Relaxed structures from a DFT study of these cases:
- MoO2Cl2 adsorbed on a full inhibitor layer of butanethiol (bound by BuSH + OH* → C4H9S* + H2O; 4.1 per nm²) on amorphous WO3 with 4.1 OH per nm² (a model of tungsten's native oxide)
- the reaction [C4H9S]* + MoO2Cl2 → Cl* + [C4H9S]MoO2Cl at a full inhibitor layer of butanethiol (bound by BuSH + OH* → C4H9S* + H2O; 4.1 per nm²) on amorphous WO3 with 4.1 OH per nm² (a model of tungsten's native oxide)
- MoO2Cl2 adsorbed on a full inhibitor layer of butanethiol (bound by BuSH + OH* → C4H9S* + H2O; 4.1 per nm²), less one molecule per cell, on amorphous WO3 with 4.1 OH per nm² (a model of tungsten's native oxide)
- the reaction [C4H9S]* + MoO2Cl2 → Cl* + [C4H9S]MoO2Cl at a full inhibitor layer of butanethiol (bound by BuSH + OH* → C4H9S* + H2O; 4.1 per nm²), less one molecule per cell, on amorphous WO3 with 4.1 OH per nm² (a model of tungsten's native oxide)
- the reaction O-H* + MoO2Cl2 → O-MoO2Cl* + HCl at a full inhibitor layer of butanethiol (bound by BuSH + OH* → C4H9S* + H2O; 4.1 per nm²), less one molecule per cell, on amorphous WO3 with 4.1 OH per nm² (a model of tungsten's native oxide)

They can include metastable forms and reference structures, such as a clean host or a free molecule. Learned potentials proposed many of the starting structures, and made any amorphous part.

A slab (C24Cl2H54MoO71S6W24), relaxed in r2SCAN+rVV10 with the first 41 atoms held:
182
Lattice="13 0 0 -6.5 11.2583 0 0 0 30" pbc="T T F"
O 9.265 6.312 6
O 4.03 7.802 6.834
O 5.083 1.396 6.901
O 6.802 7.093 6.995
W 8.525 6.497 7.505
O 9.619 2.319 7.848
W 5.19 7.299 7.954
O -4.59 11.031 8.09
O 8.461 4.839 8.161
O -3.351 7.589 8.39
W 5.209 1.922 8.495
O -0.436 8.037 8.541
O 4.078 3.421 8.591
O 6.772 2.964 8.651
O 0 2.267 8.779
O 4.562 5.848 8.786
O 1.914 5.646 9.039
W 8.707 3.062 9.056
O 5.324 8.605 9.173
O 6.236 0.538 9.312
O -2.498 9.727 9.434
O 3.776 1.086 9.534
O 7.17 6.813 9.628
W -1.751 8.041 9.59
W 3.143 4.679 9.686
W -3.952 10.958 9.659
O -5.116 9.355 10.006
O -2.032 6.262 10.066
O 8.383 1.628 10.191
O 9.856 3.882 10.182
O 2.038 3.284 10.321
W 0.402 2.379 10.408
O 1.269 0.734 10.642
W 6.707 8.163 10.662
O -0.513 4.042 10.75
W 7.045 0.512 11.014
O 11.819 1.503 11.228
O 2.555 7.682 11.188
O 1.342 10.29 11.179
O 3.686 5.254 11.291
O -0.996 8.367 11.286
O 5.671 9.836 11.212
W -1.914 4.954 11.447
O 5.243 7.316 11.639
O 5.381 0.184 11.763
O -3.483 10.368 11.771
O 9.22 5.689 11.948
O 7.701 7.88 12.21
W 5.164 11.208 12.176
W 3.561 7.02 12.378
O 7.207 1.783 12.487
O -1.022 6.127 12.487
O 3.166 1.64 12.591
O 3.5 10.942 12.655
O 0.473 2.571 12.79
O 10.689 3.743 12.77
W 3.868 0.136 12.938
O -2.79 7.78 13.204
W -0.747 8.187 13.199
W 8.772 6.752 13.302
O 1.013 8.686 13.396
O 2.227 6.056 13.494
O 3.611 8.41 13.605
O 6.181 11.062 13.597
O -1.332 9.743 13.701
O 4.527 5.627 13.894
O 7.164 5.893 13.925
O 7.887 0.038 14.125
O 5.226 1.091 14.214
O 2.3 3.499 14.204
W 2.397 9.833 14.271
W 6.839 1.832 14.36
O 8.876 2.677 14.504
W 0.513 2.901 14.506
O 9.643 5.423 14.51
O -3.691 10.808 14.516
O 11.477 1.957 14.679
W 10.281 3.702 14.695
O 6.359 3.472 14.785
O -0.709 4.234 14.783
O 8.336 8.065 14.943
W 2.925 5.084 14.957
O 3.987 10.685 15.155
W 5.95 5.622 15.287
S -0.9 7.169 15.311
O 0.724 1.339 15.439
W -4.65 9.707 15.603
W 11.923 0.385 15.66
O 5.741 7.195 15.893
O 1.99 9.401 15.859
O 4.357 4.673 16.048
O 6.634 10.162 16.06
H -1.759 9.21 16.239
H 0.001 9.249 16.172
S 2.242 6.838 16.25
C -0.855 8.632 16.424
S 7.354 1.038 16.541
H 2.957 1.986 16.577
S 1.509 3.92 16.795
S 10.125 3.557 16.996
S 7.263 5 17.124
O -3.822 9.604 17.093
O 11.554 0.845 17.258
H -0.895 4.904 17.276
C 2.621 2.611 17.409
H 5.94 2.798 17.446
H 4.266 8.439 17.388
H 8.666 6.904 17.451
C 6.329 1.848 17.811
H 3.49 3.137 17.812
C -1.75 4.655 17.904
H 3.778 6 17.898
C 3.013 6.777 17.907
H 6.996 7.265 17.897
C -0.779 8.193 17.874
H 5.481 1.182 17.996
C 7.792 6.522 17.987
H 0.033 7.467 18.002
H 1.104 1.224 18.066
H -2.309 5.575 18.096
H -1.708 7.685 18.159
C 3.607 8.147 18.211
H 2.817 8.902 18.258
H 3.407 0.239 18.463
C 1.932 1.798 18.494
H 0.347 9.926 18.453
H 2.238 6.494 18.623
H -1.385 10.084 18.692
H 8.038 2.653 18.813
C -0.545 9.388 18.793
H 5.843 9.641 18.909
H -0.812 3.042 18.951
C 7.174 2.029 19.063
C 2.906 0.867 19.205
H 1.491 2.485 19.225
C -1.346 3.965 19.196
H 7.574 1.057 19.374
C 8.126 6.22 19.437
H 8.893 5.437 19.484
H 5.124 7.316 19.498
C 4.402 8.143 19.513
H 0.433 5.113 19.574
H -3.553 7.913 19.624
H 3.682 1.47 19.688
H 10.75 3.659 19.738
C 5.132 9.464 19.721
H 4.434 10.304 19.72
H -5.031 10.607 19.747
H 5.98 3.613 19.878
H 7.243 5.814 19.943
C -0.49 4.843 20.1
C 6.412 2.665 20.22
O 3.177 4.608 20.183
C 8.611 7.464 20.173
H 7.814 8.215 20.167
C -0.386 8.974 20.25
C -4.282 11.237 20.23
H -1.017 5.782 20.309
H 3.729 7.953 20.357
H 0.464 8.294 20.371
H 5.573 2.021 20.509
H -1.277 8.455 20.613
H 5.681 9.478 20.665
H -3.567 10.579 20.732
H -0.217 9.838 20.896
H 1.713 0.575 20.995
H 0.43 3.227 21.219
H 8.129 3.588 21.165
C 7.317 2.904 21.422
C -0.164 4.126 21.404
H -3.152 6.438 21.63
C -3.976 7.156 21.605
O 5.249 5.455 21.687
H 7.767 1.966 21.759
Mo 3.653 4.945 21.756
H -1.078 3.81 21.914
H 0.386 4.767 22.094
H -3.651 8.056 22.132
H 8.191 6.721 22.165
H 6.774 3.337 22.264
Cl 2.417 6.616 22.625
Cl 3.532 3.06 22.975

A slab (C24Cl2H54MoO71S6W24), relaxed in r2SCAN+rVV10 with the first 41 atoms held:
182
Lattice="13 0 0 -6.5 11.2583 0 0 0 30" pbc="T T F"
O 9.265 6.312 6
O 4.03 7.802 6.834
O 5.083 1.396 6.901
O 6.802 7.093 6.995
W 8.525 6.497 7.505
O 9.619 2.319 7.848
W 5.19 7.299 7.954
O -4.59 11.031 8.09
O 8.461 4.839 8.161
O -3.351 7.589 8.39
W 5.209 1.922 8.495
O -0.436 8.037 8.541
O 4.078 3.421 8.591
O 6.772 2.964 8.651
O 0 2.267 8.779
O 4.562 5.848 8.786
O 1.914 5.646 9.039
W 8.707 3.062 9.056
O 5.324 8.605 9.173
O 6.236 0.538 9.312
O -2.498 9.727 9.434
O 3.776 1.086 9.534
O 7.17 6.813 9.628
W -1.751 8.041 9.59
W 3.143 4.679 9.686
W -3.952 10.958 9.659
O -5.116 9.355 10.006
O -2.032 6.262 10.066
O 8.383 1.628 10.191
O 9.856 3.882 10.182
O 2.038 3.284 10.321
W 0.402 2.379 10.408
O 1.269 0.734 10.642
W 6.707 8.163 10.662
O -0.513 4.042 10.75
W 7.045 0.512 11.014
O 11.819 1.503 11.228
O 2.555 7.682 11.188
O 1.342 10.29 11.179
O 3.686 5.254 11.291
O -0.996 8.367 11.286
O 5.657 9.829 11.222
W -1.911 4.956 11.452
O 5.248 7.313 11.645
O 5.379 0.202 11.772
O -3.481 10.374 11.776
O 9.24 5.716 11.949
O 7.727 7.888 12.192
W 5.14 11.209 12.176
W 3.575 7.037 12.384
O 7.248 1.745 12.497
O -1.007 6.127 12.485
O 3.164 1.646 12.622
O 3.476 10.973 12.651
O 0.48 2.55 12.781
O 10.662 3.758 12.778
W 3.864 0.137 12.95
W -0.732 8.193 13.191
W 8.776 6.759 13.311
O -2.759 7.763 13.283
O 1.032 8.732 13.288
O 2.211 6.171 13.619
O 3.642 8.449 13.578
O 6.129 11.043 13.619
O -1.324 9.742 13.694
O 4.491 5.661 13.879
O 7.152 5.901 13.869
O 7.887 0.036 14.208
O 5.236 1.075 14.228
O 2.261 3.56 14.205
W 2.365 9.801 14.276
W 6.849 1.815 14.357
W 0.501 2.893 14.498
O 9.622 5.427 14.535
O -3.697 10.799 14.523
O 8.883 2.665 14.551
O 11.449 1.953 14.679
O 6.371 3.482 14.667
W 10.276 3.711 14.716
O -0.723 4.233 14.747
O 8.25 8.08 14.888
W 2.904 5.129 14.999
W 5.957 5.562 15.234
O 3.916 10.674 15.217
S -0.657 7.221 15.325
O 0.697 1.32 15.416
W -4.714 9.709 15.575
W 11.877 0.383 15.661
O 1.876 9.211 15.787
O 4.375 4.542 15.941
O 5.759 7.096 15.943
H -0.304 9.523 16.046
O 6.579 10.162 16.064
H -1.961 8.96 16.312
C -0.911 8.698 16.407
H 2.886 2.005 16.536
S 7.261 1.177 16.606
S 2.595 6.776 16.605
S 1.413 3.908 16.772
S 10.219 3.611 17.035
S 7.309 4.877 17.011
H 5.623 2.886 17.098
H -0.916 5.13 17.101
O -3.901 9.522 17.063
O 11.556 0.875 17.263
C 2.549 2.613 17.38
H 8.629 6.823 17.407
H 5.088 1.273 17.557
C 5.933 1.963 17.584
H 3.417 3.144 17.773
C -1.708 4.868 17.8
C -0.577 8.377 17.849
H 4.301 5.676 17.887
H -2.34 5.752 17.935
H 0.456 8.02 17.919
C 7.805 6.359 17.958
H 6.972 7.065 17.955
H 3.251 0.149 18.119
H 0.987 1.29 18.058
C 3.382 6.201 18.151
H -1.221 7.57 18.21
H 4.246 8.142 18.439
H -0.107 10.403 18.355
C 1.89 1.762 18.457
H 2.708 5.498 18.646
H -1.788 9.971 18.618
C -0.762 9.61 18.728
H -0.562 3.462 18.928
Cl 2.715 10.783 18.927
C 2.847 0.691 18.975
C 6.412 2.224 19.007
H 7.43 2.62 18.966
C 3.67 7.413 19.02
C -1.155 4.361 19.12
H 0.465 5.772 19.117
H 5.591 4.184 19.247
H 1.562 2.405 19.281
H 8.969 5.169 19.331
H 2.731 7.905 19.296
C 8.233 5.98 19.365
H 3.7 1.16 19.471
H -3.356 7.597 19.537
H -5.163 10.473 19.456
H 6.467 1.276 19.556
H 4.498 2.923 19.767
C 5.549 3.224 19.774
H -1.977 4.059 19.778
C -0.296 5.41 19.817
H 7.376 5.579 19.915
C -4.302 10.956 19.925
H 5.368 6.522 19.99
H -0.915 6.278 20.068
C 8.81 7.176 20.114
H 8.056 7.969 20.163
C -0.467 9.334 20.196
H -3.596 10.174 20.209
C 4.445 7.038 20.278
H 0.546 8.943 20.329
O 9.334 2.403 20.402
H 5.377 8.975 20.546
Mo 9.902 0.833 20.604
H -1.162 8.597 20.608
H 1.857 0.187 20.84
H 1.035 4.04 20.844
H -0.553 10.241 20.799
Cl 12.132 0.916 20.865
H 3.865 6.32 20.868
C 0.364 4.871 21.077
C 4.785 8.259 21.123
C 6.021 3.389 21.212
H 7.077 3.664 21.248
H -2.955 6.035 21.484
C -3.727 6.809 21.516
H 3.878 8.768 21.461
H 0.949 5.643 21.583
H 5.449 4.157 21.737
H 5.912 2.453 21.767
H -0.382 4.5 21.785
O 9.216 0.261 22.025
H -3.317 7.672 22.043
H 5.362 7.989 22.009
H 8.443 6.417 22.11

A slab (C24H54O69S6W24), relaxed in r2SCAN+rVV10 with the first 41 atoms held:
177
Lattice="13 0 0 -6.5 11.2583 0 0 0 30" pbc="T T F"
O 9.265 6.312 6
O 4.03 7.802 6.834
O 5.083 1.396 6.901
O 6.802 7.093 6.995
W 8.525 6.497 7.505
O 9.619 2.319 7.848
W 5.19 7.299 7.954
O -4.59 11.031 8.09
O 8.461 4.839 8.161
O -3.351 7.589 8.39
W 5.209 1.922 8.495
O -0.436 8.037 8.541
O 4.078 3.421 8.591
O 6.772 2.964 8.651
O 0 2.267 8.779
O 4.562 5.848 8.786
O 1.914 5.646 9.039
W 8.707 3.062 9.056
O 5.324 8.605 9.173
O 6.236 0.538 9.312
O -2.498 9.727 9.434
O 3.776 1.086 9.534
O 7.17 6.813 9.628
W -1.751 8.041 9.59
W 3.143 4.679 9.686
W -3.952 10.958 9.659
O -5.116 9.355 10.006
O -2.032 6.262 10.066
O 8.383 1.628 10.191
O 9.856 3.882 10.182
O 2.038 3.284 10.321
W 0.402 2.379 10.408
O 1.269 0.734 10.642
W 6.707 8.163 10.662
O -0.513 4.042 10.75
W 7.045 0.512 11.014
O 11.819 1.503 11.228
O 2.555 7.682 11.188
O 1.342 10.29 11.179
O 3.686 5.254 11.291
O -0.996 8.367 11.286
O 5.659 9.829 11.202
W -1.913 4.952 11.45
O 5.244 7.312 11.64
O 5.381 0.194 11.766
O -3.482 10.371 11.772
O 9.22 5.692 11.958
O 7.703 7.883 12.212
W 5.149 11.203 12.163
W 3.565 7.024 12.379
O 7.218 1.771 12.489
O -1.02 6.128 12.489
O 3.173 1.641 12.606
O 3.486 10.947 12.649
O 0.474 2.576 12.77
O 10.683 3.745 12.769
W 3.872 0.132 12.941
O -2.788 7.777 13.216
W -0.737 8.184 13.194
W 8.771 6.755 13.309
O 1.022 8.684 13.381
O 2.218 6.094 13.531
O 3.624 8.419 13.598
O 6.161 11.047 13.584
O -1.322 9.745 13.682
O 4.509 5.63 13.893
O 7.154 5.915 13.936
O 7.878 0.025 14.141
O 5.238 1.089 14.227
O 2.285 3.516 14.177
W 2.398 9.826 14.275
W 6.851 1.828 14.358
O 8.894 2.647 14.502
W 0.498 2.889 14.491
O 9.634 5.414 14.523
O -3.676 10.797 14.518
O 11.491 1.959 14.677
W 10.279 3.697 14.704
O 6.377 3.48 14.753
O -0.714 4.235 14.774
W 2.909 5.08 14.958
O -4.652 8.057 14.963
O 3.972 10.699 15.158
W 5.936 5.612 15.287
S -0.881 7.206 15.324
O 0.731 1.305 15.383
W -4.644 9.706 15.609
W 11.931 0.374 15.65
O 5.693 7.174 15.91
O 2 9.358 15.854
O 4.352 4.626 16.019
O 6.631 10.145 16.04
H -1.76 9.293 16.123
H -0.002 9.306 16.156
H 3.029 2.016 16.375
S 2.286 6.783 16.367
C -0.879 8.711 16.384
S 7.354 1.104 16.566
S 1.482 3.827 16.767
S 10.133 3.544 17.007
S 7.243 5.011 17.143
O -3.826 9.623 17.105
H 5.768 2.813 17.216
H -0.931 4.958 17.238
O 11.591 0.843 17.252
C 2.666 2.523 17.273
H 8.554 6.988 17.41
C 6.106 1.87 17.646
H 5.249 1.188 17.671
H 3.507 3.062 17.713
C -1.831 4.789 17.832
H -2.409 5.717 17.832
H 1.157 1.099 17.856
H 3.959 6.05 17.913
H 6.882 7.264 17.902
C -0.89 8.333 17.851
C 2.966 6.485 18.034
C 7.72 6.569 17.979
H -0.089 7.614 18.054
H -1.835 7.84 18.102
C 2.062 1.55 18.272
H 3.726 8.478 18.314
H 2.775 0.728 18.413
H 0.208 10.088 18.411
H 2.323 5.757 18.535
H -1.535 10.26 18.538
H 2.027 8.304 18.695
C -0.705 9.57 18.726
C 2.998 7.81 18.785
C 6.681 2.082 19.036
H 7.56 2.731 18.959
H -0.949 3.384 19.187
C -1.505 4.325 19.242
H 7.03 1.126 19.443
C 8.117 6.322 19.422
H 1.106 3.055 19.466
H 5.273 3.627 19.516
H 0.224 5.579 19.468
H 8.924 5.582 19.466
H -3.605 8.051 19.532
C 1.734 2.173 19.623
H 10.568 4.1 19.782
C 5.657 2.707 19.974
C -0.708 5.375 20.007
H 7.273 5.889 19.968
H -1.267 6.317 20.011
H 5.484 7.654 20.015
H 0.079 0.863 20.096
H 4.8 2.03 20.074
H 2.654 2.537 20.093
H 4.814 6.023 20.079
C 8.569 7.611 20.102
H 7.759 8.347 20.057
C -0.631 9.238 20.21
C 3.336 7.613 20.263
H 0.2 8.559 20.421
C 1.024 1.186 20.539
C 4.724 7.03 20.493
H -1.548 8.753 20.554
H 1.636 0.294 20.697
H 2.579 6.965 20.721
H 3.258 8.582 20.766
H -0.487 10.138 20.812
C 6.235 3.017 21.348
H 7.076 3.71 21.267
C -0.403 4.953 21.437
H 0.809 1.619 21.518
H 0.198 4.041 21.458
C -4.015 7.382 21.547
H -3.177 6.681 21.608
H 4.962 6.969 21.557
H 6.603 2.109 21.832
H 5.489 3.468 22.005
H -1.323 4.754 21.991
H 0.147 5.729 21.972
H -3.706 8.311 22.029
H 8.161 6.962 22.129

A slab (C24H54O69S6W24), relaxed in r2SCAN+rVV10 with the first 41 atoms held:
177
Lattice="13 0 0 -6.5 11.2583 0 0 0 30" pbc="T T F"
O 9.265 6.312 6
O 4.03 7.802 6.834
O 5.083 1.396 6.901
O 6.802 7.093 6.995
W 8.525 6.497 7.505
O 9.619 2.319 7.848
W 5.19 7.299 7.954
O -4.59 11.031 8.09
O 8.461 4.839 8.161
O -3.351 7.589 8.39
W 5.209 1.922 8.495
O -0.436 8.037 8.541
O 4.078 3.421 8.591
O 6.772 2.964 8.651
O 0 2.267 8.779
O 4.562 5.848 8.786
O 1.914 5.646 9.039
W 8.707 3.062 9.056
O 5.324 8.605 9.173
O 6.236 0.538 9.312
O -2.498 9.727 9.434
O 3.776 1.086 9.534
O 7.17 6.813 9.628
W -1.751 8.041 9.59
W 3.143 4.679 9.686
W -3.952 10.958 9.659
O -5.116 9.355 10.006
O -2.032 6.262 10.066
O 8.383 1.628 10.191
O 9.856 3.882 10.182
O 2.038 3.284 10.321
W 0.402 2.379 10.408
O 1.269 0.734 10.642
W 6.707 8.163 10.662
O -0.513 4.042 10.75
W 7.045 0.512 11.014
O 11.819 1.503 11.228
O 2.555 7.682 11.188
O 1.342 10.29 11.179
O 3.686 5.254 11.291
O -0.996 8.367 11.286
O 5.638 9.837 11.239
W -1.908 4.96 11.45
O 5.245 7.33 11.648
O 5.385 0.148 11.762
O -3.488 10.364 11.768
O 9.24 5.668 11.947
O 7.731 7.863 12.186
W 5.093 11.219 12.174
W 3.56 7.055 12.396
O 3.202 1.663 12.52
O 7.236 1.696 12.517
O -0.999 6.121 12.469
O 3.431 11.001 12.697
O 0.514 2.528 12.761
O 10.744 3.737 12.822
W 3.872 0.155 12.91
O -2.757 7.791 13.168
W -0.747 8.233 13.196
W 8.817 6.757 13.297
O 0.998 8.802 13.344
O 2.235 6.108 13.548
O 3.575 8.463 13.585
O 6.104 11.108 13.604
O -1.37 9.742 13.783
O 4.562 5.711 13.885
O 7.196 5.948 13.928
O 2.465 3.576 14.05
O 5.223 1.076 14.207
W 2.346 9.862 14.345
O 7.888 0.121 14.422
W 6.782 1.931 14.379
W 0.736 2.936 14.442
O 6.282 3.596 14.537
O 9.689 5.45 14.492
O -3.742 10.895 14.463
O 8.751 2.867 14.566
O 11.176 1.857 14.748
W 10.279 3.688 14.702
O -0.581 4.089 14.819
O -4.619 8.088 14.898
W 3.024 5.122 14.962
S -0.802 7.044 15.214
O 3.967 10.54 15.247
W 5.992 5.804 15.298
O 0.645 1.409 15.392
W -4.629 9.738 15.55
W 11.854 0.382 15.631
O 5.636 7.38 15.819
O 1.88 9.22 15.846
H 3.109 1.682 16.031
O 6.676 10.204 16.006
O 4.484 4.832 16.084
H -1.505 9.112 16.254
S 2.104 6.669 16.373
C -0.972 8.23 16.606
H 0.53 10.715 16.583
S 6.886 1.849 16.75
S 1.972 3.694 16.755
C 3.124 2.28 16.943
H 0.038 8.528 16.883
H 4.125 2.708 17.036
S 10.269 3.708 17.043
O -3.743 9.673 17.007
S 7.362 5.204 17.077
H -0.49 2.961 17.196
C 6.672 0.145 17.341
O 11.586 0.778 17.268
H 5.592 -0.001 17.452
H -2.708 7.309 17.495
H -0.602 4.675 17.576
H 6.577 8.105 17.627
C -1.057 3.698 17.75
C -1.684 7.573 17.78
H 2.762 10.567 17.796
H 2.936 0.394 17.938
H 3.56 5.747 18.045
H -1.178 6.637 18.038
C 2.905 6.616 18.012
H 3.515 7.526 18.045
H 9.186 1.019 18.151
C 2.76 1.444 18.175
H 8.166 7.804 18.309
H 1.686 1.524 18.384
C 8.916 0.033 18.54
C 6.797 6.175 18.536
C 7.096 7.658 18.477
H 5.729 5.981 18.662
H -2.084 9.476 18.694
C 0.903 11.193 18.66
H 6.548 10.356 18.838
H 1.156 7.412 18.971
C -1.683 8.504 18.994
H 0.635 10.2 19.036
H 3.802 3.926 19.135
H 1.308 5.661 19.068
C 1.874 6.598 19.124
H 4.628 1.585 19.216
C -1.088 3.323 19.22
H 11.362 2.385 19.339
H -0.648 8.677 19.302
H 7.038 0.654 19.404
C 3.571 1.791 19.422
H 7.32 5.702 19.371
H -0.051 3.112 19.516
H -4.888 9.996 19.566
C 6.671 8.389 19.749
C 7.033 9.869 19.687
H 4.209 11.118 19.744
H -2.657 4.684 19.775
C 3.431 3.231 19.892
H -3.494 7.724 19.906
H 5.59 8.274 19.89
C 3.126 11.051 19.864
H -1.036 5.301 20.024
H 2.387 3.488 20.091
C -1.656 4.403 20.124
H 3.275 1.11 20.226
C -2.47 7.976 20.186
H 2.892 10.06 20.266
C 2.51 6.741 20.502
H 9.322 0.528 20.616
H 3.26 5.955 20.64
H -2.013 7.079 20.605
H 3.048 7.694 20.553
H 7.146 7.924 20.621
H 6.727 10.393 20.595
H 4.002 3.405 20.807
H -2.52 8.725 20.98
H 0.716 7.45 21.491
C -1.713 3.976 21.583
H 0.955 5.706 21.601
C 1.472 6.67 21.613
H 10.637 3.106 21.709
H -0.721 3.699 21.949
H -2.094 4.775 22.223
H 1.925 6.793 22.597

A slab (C24Cl2H54MoO71S6W24), relaxed in r2SCAN+rVV10 with the first 41 atoms held:
182
Lattice="13 0 0 -6.5 11.2583 0 0 0 30" pbc="T T F"
O 9.265 6.312 6
O 4.03 7.802 6.834
O 5.083 1.396 6.901
O 6.802 7.093 6.995
W 8.525 6.497 7.505
O 9.619 2.319 7.848
W 5.19 7.299 7.954
O -4.59 11.031 8.09
O 8.461 4.839 8.161
O -3.351 7.589 8.39
W 5.209 1.922 8.495
O -0.436 8.037 8.541
O 4.078 3.421 8.591
O 6.772 2.964 8.651
O 0 2.267 8.779
O 4.562 5.848 8.786
O 1.914 5.646 9.039
W 8.707 3.062 9.056
O 5.324 8.605 9.173
O 6.236 0.538 9.312
O -2.498 9.727 9.434
O 3.776 1.086 9.534
O 7.17 6.813 9.628
W -1.751 8.041 9.59
W 3.143 4.679 9.686
W -3.952 10.958 9.659
O -5.116 9.355 10.006
O -2.032 6.262 10.066
O 8.383 1.628 10.191
O 9.856 3.882 10.182
O 2.038 3.284 10.321
W 0.402 2.379 10.408
O 1.269 0.734 10.642
W 6.707 8.163 10.662
O -0.513 4.042 10.75
W 7.045 0.512 11.014
O 11.819 1.503 11.228
O 2.555 7.682 11.188
O 1.342 10.29 11.179
O 3.686 5.254 11.291
O -0.996 8.367 11.286
O 5.662 9.83 11.215
W -1.912 4.956 11.451
O 5.24 7.309 11.637
O 5.375 0.195 11.747
O -3.484 10.366 11.753
O 9.221 5.692 11.956
O 7.689 7.861 12.22
W 5.147 11.207 12.17
W 3.558 7.02 12.376
O 3.162 1.654 12.548
O 7.222 1.748 12.507
O -1.021 6.133 12.49
O 3.486 10.946 12.661
O 0.484 2.572 12.78
O 10.7 3.75 12.782
W 3.861 0.153 12.912
O -2.791 7.8 13.184
W -0.731 8.203 13.195
W 8.794 6.763 13.313
O 1.027 8.672 13.408
O 2.259 6.041 13.503
O 3.618 8.41 13.605
O 6.161 11.067 13.592
O -1.316 9.763 13.675
O 4.562 5.617 13.917
O 7.174 5.897 13.989
O 7.868 0.004 14.18
O 5.205 1.09 14.198
O 2.329 3.509 14.162
W 2.409 9.821 14.308
W 6.821 1.824 14.378
O 8.877 2.688 14.533
W 0.535 2.906 14.495
O 9.658 5.434 14.506
O -3.718 10.821 14.462
O 11.487 1.977 14.678
W 10.285 3.701 14.707
O 6.345 3.465 14.765
O -0.667 4.242 14.783
W 2.952 5.059 14.974
O -4.643 8.07 14.951
O 3.973 10.714 15.166
W 5.934 5.684 15.304
S -0.954 7.227 15.316
O 0.728 1.329 15.412
W -4.667 9.733 15.568
W 11.925 0.401 15.658
O 5.639 7.272 15.821
O 2.04 9.334 15.891
H -1.548 9.45 16.035
O 6.611 10.167 16.039
O 4.393 4.733 16.11
S 2.086 6.741 16.245
H 3.01 1.884 16.269
C -0.923 8.667 16.465
H 0.095 9.044 16.512
S 7.308 1.024 16.556
S 1.638 3.789 16.792
S 10.211 3.607 17.01
H -0.827 4.976 17.019
O -3.819 9.717 17.042
Cl 7.306 5.163 17.105
C 2.806 2.434 17.189
O 11.578 0.863 17.263
H 3.728 2.937 17.484
H 6.046 2.885 17.464
C -1.622 4.797 17.741
H 3.812 7.195 17.802
H -2.457 7.918 17.774
C -1.419 8.258 17.837
C 6.412 1.94 17.86
H -2.197 5.717 17.856
C 2.841 6.701 17.91
H 2.713 0.51 18.092
H 5.552 1.315 18.123
H 3.006 5.66 18.179
H -0.825 7.422 18.217
H 1.228 1.414 18.284
C 2.321 1.507 18.308
H -1.791 10.305 18.366
H 1.707 8.415 18.533
H 8.197 2.727 18.735
S 6.77 8.117 18.726
H 5.991 10.332 18.658
C -1.325 9.424 18.817
C 1.948 7.414 18.907
H 8.183 0.172 18.989
H -0.754 3.267 18.97
H 1.002 6.869 18.991
H -0.272 9.677 18.975
C 7.327 2.15 19.059
C -1.098 4.301 19.077
H -0.206 4.891 19.319
C 6.065 9.633 19.495
H 2.2 4.007 19.638
C 7.787 0.866 19.739
C 2.797 1.915 19.702
H 3.88 2.086 19.664
H 6.796 2.773 19.787
Cl 5.002 4.851 19.843
H 5.053 9.419 19.839
H 9.962 3.907 19.919
H -3.066 8.893 19.982
C -2.004 9.103 20.14
H 6.922 0.371 20.196
C -2.116 4.426 20.198
H 3.561 8.011 20.199
H -5.07 10.393 20.235
H 9.764 1.52 20.315
C 2.105 3.136 20.29
H -2.398 5.478 20.305
Mo 6.583 6.431 20.273
C 2.585 7.521 20.288
H -0.173 0.995 20.425
H 2.655 1.066 20.376
H 1.04 2.948 20.429
O 8.08 5.666 20.424
H -1.561 8.22 20.608
C 6.923 10.193 20.613
H 2.786 6.519 20.68
C 8.857 1.135 20.788
H -1.923 9.931 20.848
H 1.484 9.294 20.877
C 12.812 0.21 21.189
H 9.123 0.229 21.336
H 2.529 3.401 21.261
C 1.706 8.295 21.26
H 11.756 0.031 21.419
H 0.754 7.783 21.415
H 7.019 9.447 21.407
H 8.524 1.88 21.515
H -1.399 2.817 21.458
C -1.61 3.887 21.526
O 6.205 7.186 21.732
H -0.686 4.388 21.831
H 2.189 8.405 22.233
H 1.599 0.827 22.263
H 10.652 4.031 22.317
C 0.535 0.669 22.449
H 0.122 1.605 22.829
H -6.054 11.177 23.237
